Relaxed structures: I4/mmm TiH2(101) on Fm-3m Al(110)

12 cells of TiH2(101) on 9 of Al(110), with [1-5-1] along [1-10]; the film is strained by +0.4% and −0.3% in the plane and −0.1% along its normal. The learned potential PET-MAD placed the film on the substrate, for up to three pairs of terminations. DFT then relaxed up to 6 Å on each side of the interface, with the rest of the substrate held and the rest of the film rigid, and the same atoms of each slab alone.

The interface (81 Al, 96 H and 48 Ti atoms), relaxed in r2SCAN+rVV10:
225
Lattice="-8.4381 0 0 -2.8127 -11.9332 0 0 0 35.84" pbc="T T F"
Al -8.438 -7.955 7.005
Al -5.626 -7.955 7.005
Al -2.813 -7.955 7.005
Al -8.438 -3.977 7.005
Al -5.626 -3.977 7.005
Al -2.813 -3.977 7.005
Al -5.626 0.001 7.005
Al -2.813 0.001 7.005
Al 0 0.001 7.005
Al -9.845 -9.946 8.325
Al -7.033 -9.946 8.325
Al -4.22 -9.946 8.325
Al -7.033 -5.968 8.325
Al -4.22 -5.968 8.325
Al -1.407 -5.968 8.325
Al -7.033 -1.99 8.325
Al -4.22 -1.99 8.325
Al -1.407 -1.99 8.325
Al -8.437 -7.957 9.797
Al -5.624 -7.957 9.797
Al -2.812 -7.957 9.797
Al -8.437 -3.979 9.797
Al -5.624 -3.979 9.797
Al -2.812 -3.979 9.797
Al -8.437 -0.001 9.797
Al -5.624 -0.001 9.797
Al -2.812 -0.001 9.797
Al -9.843 -9.946 11.167
Al -7.031 -9.946 11.167
Al -4.218 -9.946 11.167
Al -9.843 -5.968 11.167
Al -7.031 -5.968 11.167
Al -4.218 -5.968 11.167
Al -7.031 -1.991 11.167
Al -4.218 -1.991 11.167
Al -1.405 -1.991 11.167
Al -8.438 -7.956 12.607
Al -5.625 -7.956 12.607
Al -2.813 -7.956 12.607
Al -8.438 -3.978 12.607
Al -5.625 -3.978 12.607
Al -2.813 -3.978 12.607
Al -5.625 0 12.607
Al -2.813 0 12.607
Al 0 0 12.607
Al -9.878 -9.953 14.002
Al -4.251 -9.955 14.009
Al -7.056 -9.949 14.016
Al -9.83 -5.955 13.981
Al -7.018 -5.958 14.006
Al -4.198 -5.959 14.005
Al -7.04 -1.975 13.986
Al -4.217 -1.987 14.014
Al -1.411 -1.991 14.012
Al -8.503 -11.929 15.378
Al -8.453 -7.967 15.375
Al -5.638 -7.953 15.374
Al -2.819 -7.941 15.379
Al -8.381 -3.956 15.382
Al -5.583 -3.976 15.379
Al -2.761 -3.974 15.381
Al -2.883 -0.009 15.42
Al -0.085 0 15.405
Al -9.696 -5.952 16.722
Al -10.002 -9.919 16.788
Al -7.186 -9.919 16.831
Al -4.346 -9.897 16.8
Al -6.929 -5.989 16.809
Al -4.094 -5.977 16.803
Al -7.061 -1.963 16.75
Al -4.247 -2.015 16.85
Al -1.422 -2.017 16.856
Al -8.835 -11.833 18.145
Al -5.31 -4.063 18.146
Al -6.038 -11.92 18.203
Al -3.222 -11.861 18.223
Al -5.681 -7.998 18.175
Al -8.468 -7.894 18.18
Al -2.827 -7.905 18.196
Al -2.475 -4.161 18.197
Al -8.067 -3.941 18.236
H -5.528 -10.174 19.812
H -2.574 -9.169 19.836
H -8.626 -11.154 19.927
H -5.048 -7.149 19.882
H -1.975 -6.172 19.851
H -7.444 -5.164 19.9
H -6.564 -2.16 19.896
H -3.429 -1.158 19.884
H -8.065 -8.173 19.995
H -4.422 -4.107 19.985
H -1.285 -3.121 19.967
H -0.413 -0.215 20.045
Ti -7.318 -9.84 20.37
Ti -3.782 -5.814 20.4
Ti -10.383 -10.834 20.525
Ti -4.352 -8.81 20.466
Ti -9.843 -7.838 20.529
Ti -6.831 -6.85 20.488
Ti -9.231 -4.837 20.521
Ti -5.239 -0.897 20.531
Ti -4.984 -11.791 20.596
Ti -6.208 -3.85 20.592
Ti -3.068 -2.865 20.6
Ti -8.355 -1.915 20.569
H -9.152 -9.531 21.13
H -6.805 -11.508 21.18
H -3.744 -10.49 21.184
H -6.153 -8.537 21.152
H -3.168 -7.503 21.178
H -8.593 -6.542 21.18
H -5.554 -5.566 21.154
H -2.544 -4.579 21.213
H -4.841 -2.6 21.222
H -1.719 -1.6 21.207
H -7.054 -0.607 21.191
H -7.943 -3.604 21.254
H -10.432 -10.881 22.439
H -7.398 -9.882 22.361
H -4.366 -8.884 22.414
H -6.744 -6.92 22.414
H -3.716 -5.914 22.384
H -5.042 -11.863 22.498
H -9.768 -7.905 22.452
H -9.106 -4.925 22.459
H -6.039 -3.93 22.498
H -2.988 -2.929 22.487
H -8.361 -1.931 22.466
H -5.293 -0.92 22.456
Ti -6.839 -11.551 23.093
Ti -3.779 -10.556 23.105
Ti -9.171 -9.588 23.074
Ti -6.149 -8.603 23.066
Ti -3.123 -7.59 23.082
Ti -8.519 -6.614 23.091
Ti -5.479 -5.632 23.085
Ti -2.452 -4.639 23.105
Ti -7.835 -3.637 23.123
Ti -4.776 -2.616 23.125
Ti -1.708 -1.63 23.129
Ti -7.076 -0.637 23.105
H -8.622 -11.293 23.72
H -5.57 -10.292 23.723
H -2.517 -9.293 23.723
H -7.923 -8.318 23.715
H -4.899 -7.329 23.718
H -1.857 -6.334 23.724
H -7.251 -5.347 23.727
H -4.221 -4.348 23.725
H -1.173 -3.359 23.732
H -6.553 -2.355 23.733
H -3.49 -1.345 23.734
H -0.424 -0.352 23.729
H -6.824 -11.704 25.013
H -3.777 -10.71 25.013
H -9.168 -9.715 25.013
H -6.12 -8.721 25.013
H -3.073 -7.726 25.013
H -8.464 -6.732 25.013
H -5.417 -5.737 25.013
H -2.37 -4.743 25.013
H -7.761 -3.748 25.013
H -4.714 -2.754 25.013
H -1.667 -1.76 25.013
H -7.058 -0.765 25.013
Ti -8.604 -11.416 25.627
Ti -5.556 -10.421 25.627
Ti -2.509 -9.427 25.627
Ti -7.9 -8.432 25.627
Ti -4.853 -7.438 25.627
Ti -1.806 -6.444 25.627
Ti -7.197 -5.449 25.627
Ti -4.15 -4.455 25.627
Ti -1.103 -3.46 25.627
Ti -6.494 -2.466 25.627
Ti -3.447 -1.472 25.627
Ti -0.4 -0.477 25.627
H -10.383 -11.132 26.282
H -7.336 -10.137 26.282
H -4.289 -9.143 26.282
H -9.68 -8.148 26.282
H -6.633 -7.154 26.282
H -3.586 -6.16 26.282
H -8.977 -5.165 26.282
H -5.929 -4.171 26.282
H -2.882 -3.176 26.282
H -8.273 -2.182 26.282
H -5.226 -1.187 26.282
H -2.179 -0.193 26.282
H -8.581 -11.486 27.537
H -5.534 -10.492 27.537
H -2.486 -9.497 27.537
H -7.877 -8.503 27.537
H -4.83 -7.508 27.537
H -1.783 -6.514 27.537
H -7.174 -5.52 27.537
H -4.127 -4.525 27.537
H -1.08 -3.531 27.537
H -6.471 -2.536 27.537
H -3.424 -1.542 27.537
H -0.377 -0.547 27.537
Ti -10.36 -11.198 28.125
Ti -7.313 -10.204 28.125
Ti -4.266 -9.21 28.125
Ti -9.657 -8.215 28.125
Ti -6.609 -7.221 28.125
Ti -3.562 -6.226 28.125
Ti -8.953 -5.232 28.125
Ti -5.906 -4.237 28.125
Ti -2.859 -3.243 28.125
Ti -8.25 -2.249 28.125
Ti -5.203 -1.254 28.125
Ti -2.156 -0.26 28.125
H -6.758 -11.876 28.909
H -3.711 -10.882 28.909
H -9.101 -9.887 28.909
H -6.054 -8.893 28.909
H -3.007 -7.899 28.909
H -8.398 -6.904 28.909
H -5.351 -5.91 28.909
H -2.304 -4.915 28.909
H -7.695 -3.921 28.909
H -4.648 -2.926 28.909
H -1.601 -1.932 28.909
H -6.992 -0.938 28.909

The strained slab of I4/mmm TiH2(101) alone (96 H and 48 Ti atoms), relaxed in r2SCAN+rVV10:
144
Lattice="-8.4381 0 0 -2.8127 -11.9332 0 0 0 22.4" pbc="T T F"
H -8.756 -11.032 6.56
H -5.709 -10.038 6.56
H -2.662 -9.043 6.559
H -8.054 -8.049 6.56
H -5.007 -7.055 6.56
H -1.96 -6.06 6.56
H -7.351 -5.066 6.561
H -4.304 -4.072 6.561
H -1.257 -3.077 6.561
H -6.648 -2.082 6.561
H -3.6 -1.088 6.561
H -0.553 -0.094 6.56
Ti -5.157 -11.71 7.402
Ti -10.548 -10.715 7.401
Ti -7.501 -9.721 7.401
Ti -4.454 -8.727 7.401
Ti -9.846 -7.733 7.401
Ti -6.799 -6.738 7.402
Ti -3.752 -5.744 7.402
Ti -9.143 -4.749 7.402
Ti -6.096 -3.755 7.402
Ti -3.049 -2.76 7.402
Ti -8.439 -1.766 7.402
Ti -5.392 -0.771 7.402
H -6.935 -11.427 7.987
H -3.888 -10.432 7.986
H -9.279 -9.438 7.986
H -6.232 -8.444 7.987
H -3.185 -7.449 7.987
H -8.577 -6.455 7.987
H -5.53 -5.46 7.987
H -2.483 -4.466 7.987
H -7.874 -3.472 7.987
H -4.827 -2.477 7.987
H -1.779 -1.482 7.987
H -7.17 -0.488 7.987
H -5.114 -11.803 9.268
H -10.505 -10.809 9.268
H -7.458 -9.815 9.268
H -4.411 -8.82 9.268
H -9.802 -7.826 9.268
H -6.755 -6.832 9.268
H -3.708 -5.837 9.268
H -9.1 -4.843 9.268
H -6.052 -3.848 9.268
H -3.005 -2.853 9.268
H -8.396 -1.859 9.268
H -5.349 -0.864 9.268
Ti -6.894 -11.517 9.94
Ti -3.846 -10.523 9.94
Ti -9.237 -9.528 9.94
Ti -6.19 -8.534 9.94
Ti -3.143 -7.54 9.94
Ti -8.535 -6.545 9.94
Ti -5.488 -5.55 9.941
Ti -2.441 -4.556 9.941
Ti -7.832 -3.561 9.94
Ti -4.784 -2.567 9.941
Ti -1.737 -1.572 9.94
Ti -7.128 -0.578 9.94
H -8.671 -11.236 10.558
H -5.624 -10.242 10.558
H -2.577 -9.247 10.558
H -7.968 -8.253 10.558
H -4.921 -7.258 10.558
H -1.875 -6.264 10.558
H -7.266 -5.27 10.558
H -4.218 -4.275 10.558
H -1.171 -3.28 10.558
H -6.562 -2.286 10.558
H -3.515 -1.292 10.558
H -0.468 -0.297 10.558
H -6.842 -11.647 11.837
H -3.795 -10.653 11.837
H -9.185 -9.658 11.837
H -6.138 -8.664 11.837
H -3.091 -7.669 11.837
H -8.482 -6.675 11.837
H -5.435 -5.681 11.837
H -2.388 -4.686 11.837
H -7.779 -3.692 11.837
H -4.732 -2.697 11.837
H -1.685 -1.703 11.837
H -7.076 -0.708 11.837
Ti -8.621 -11.359 12.451
Ti -5.574 -10.365 12.451
Ti -2.527 -9.37 12.451
Ti -7.918 -8.376 12.451
Ti -4.871 -7.381 12.451
Ti -1.824 -6.387 12.451
Ti -7.215 -5.392 12.451
Ti -4.168 -4.398 12.451
Ti -1.121 -3.404 12.451
Ti -6.512 -2.409 12.451
Ti -3.465 -1.415 12.451
Ti -0.418 -0.42 12.451
H -10.401 -11.075 13.106
H -7.354 -10.08 13.106
H -4.307 -9.086 13.106
H -9.698 -8.092 13.106
H -6.651 -7.097 13.106
H -3.603 -6.103 13.106
H -8.995 -5.108 13.106
H -5.947 -4.114 13.106
H -2.9 -3.119 13.106
H -8.291 -2.125 13.106
H -5.244 -1.131 13.106
H -2.197 -0.136 13.106
H -8.598 -11.429 14.361
H -5.551 -10.435 14.361
H -2.504 -9.441 14.361
H -7.895 -8.446 14.361
H -4.848 -7.452 14.361
H -1.801 -6.457 14.361
H -7.192 -5.463 14.361
H -4.145 -4.468 14.361
H -1.098 -3.474 14.361
H -6.489 -2.479 14.361
H -3.442 -1.485 14.361
H -0.395 -0.491 14.361
Ti -10.378 -11.142 14.949
Ti -7.33 -10.147 14.949
Ti -4.284 -9.153 14.949
Ti -9.675 -8.158 14.949
Ti -6.627 -7.164 14.949
Ti -3.58 -6.17 14.949
Ti -8.971 -5.175 14.949
Ti -5.924 -4.181 14.949
Ti -2.877 -3.186 14.949
Ti -8.268 -2.192 14.949
Ti -5.221 -1.197 14.949
Ti -2.174 -0.203 14.949
H -6.776 -11.819 15.733
H -3.728 -10.825 15.733
H -9.119 -9.831 15.733
H -6.072 -8.836 15.733
H -3.025 -7.842 15.733
H -8.416 -6.847 15.733
H -5.369 -5.853 15.733
H -2.322 -4.859 15.733
H -7.713 -3.864 15.733
H -4.666 -2.87 15.733
H -1.619 -1.875 15.733
H -7.01 -0.881 15.733
